Relaxed structures: P63/mmc MoS2(0001) on Imm2 SrSi6N8(010)

9 cells of MoS2(0001) on 2 of SrSi6N8(010), with [2-1-10] along [101]; the film is strained by +0.9% and −4.7% in the plane and +1.7% along its normal. The learned potential PET-MAD placed the film on the substrate, for up to three pairs of terminations. DFT then relaxed up to 6 Å on each side of the interface, with the rest of the substrate held and the rest of the film rigid, and the same atoms of each slab alone.

The strained slab of P63/mmc MoS2(0001) alone (36 Mo and 72 S atoms), relaxed in r2SCAN+rVV10:
108
Lattice="4.8067 7.8632 0 -4.8067 7.8632 0 0 0 35.84" pbc="T T F"
S -0.302 3.907 7.008
S -1.904 6.528 7.008
S 1.3 6.528 7.008
S -3.506 9.149 7.009
S -0.302 9.149 7.008
S 2.902 9.149 7.008
S -1.904 11.77 7.008
S 1.3 11.77 7.008
S -0.302 14.391 7.008
Mo -0.303 2.141 8.581
Mo -1.906 4.762 8.581
Mo 1.299 4.762 8.581
Mo -3.508 7.383 8.581
Mo -0.303 7.383 8.581
Mo 2.901 7.383 8.581
Mo -1.906 10.004 8.581
Mo 1.299 10.004 8.581
Mo -0.303 12.625 8.581
S -0.303 3.91 10.153
S -1.906 6.529 10.154
S 1.298 6.529 10.154
S -3.508 9.15 10.154
S -0.304 9.151 10.154
S 2.9 9.15 10.154
S -1.906 11.772 10.155
S 1.298 11.771 10.154
S -0.304 14.393 10.154
S -0.302 2.106 13.192
S -1.904 4.727 13.192
S 1.3 4.727 13.192
S -3.506 7.348 13.192
S -0.302 7.348 13.192
S 2.903 7.348 13.192
S -1.904 9.97 13.192
S 1.301 9.97 13.192
S -0.302 12.591 13.192
Mo -0.302 3.872 14.766
Mo -1.905 6.493 14.766
Mo 1.3 6.493 14.766
Mo -3.507 9.114 14.766
Mo -0.302 9.114 14.766
Mo 2.902 9.114 14.766
Mo -1.905 11.735 14.766
Mo 1.3 11.735 14.766
Mo -0.302 14.356 14.766
S -0.303 2.107 16.34
S -1.905 4.728 16.34
S 1.299 4.728 16.34
S -3.507 7.349 16.34
S -0.303 7.349 16.34
S 2.902 7.349 16.34
S -1.905 9.97 16.34
S 1.299 9.97 16.34
S -0.303 12.591 16.34
S -0.304 3.862 19.496
S -1.907 6.483 19.496
S 1.298 6.483 19.496
S -3.509 9.104 19.496
S -0.304 9.104 19.496
S 2.9 9.104 19.496
S -1.907 11.725 19.496
S 1.298 11.725 19.496
S -0.304 14.346 19.496
Mo -0.304 2.097 21.07
Mo -1.906 4.718 21.07
Mo 1.298 4.718 21.07
Mo -3.508 7.339 21.07
Mo -0.304 7.339 21.07
Mo 2.901 7.339 21.07
Mo -1.906 9.96 21.07
Mo 1.298 9.96 21.07
Mo -0.304 12.581 21.07
S -0.303 3.863 22.643
S -1.905 6.484 22.643
S 1.299 6.484 22.643
S -3.507 9.105 22.643
S -0.303 9.105 22.643
S 2.902 9.105 22.643
S -1.905 11.726 22.643
S 1.299 11.726 22.643
S -0.303 14.347 22.643
S -0.304 2.074 25.686
S -1.906 4.695 25.686
S 1.298 4.695 25.686
S -3.508 7.316 25.686
S -0.304 7.316 25.686
S 2.901 7.316 25.686
S -1.906 9.937 25.686
S 1.298 9.937 25.686
S -0.304 12.558 25.686
Mo -0.304 3.839 27.259
Mo -1.907 6.46 27.259
Mo 1.298 6.46 27.259
Mo -3.509 9.081 27.259
Mo -0.304 9.081 27.259
Mo 2.9 9.081 27.259
Mo -1.907 11.702 27.259
Mo 1.298 11.702 27.259
Mo -0.304 14.323 27.259
S -0.304 2.075 28.832
S -1.906 4.697 28.832
S 1.298 4.697 28.832
S -3.508 7.317 28.832
S -0.304 7.317 28.832
S 2.901 7.317 28.832
S -1.906 9.939 28.832
S 1.298 9.939 28.832
S -0.304 12.56 28.832
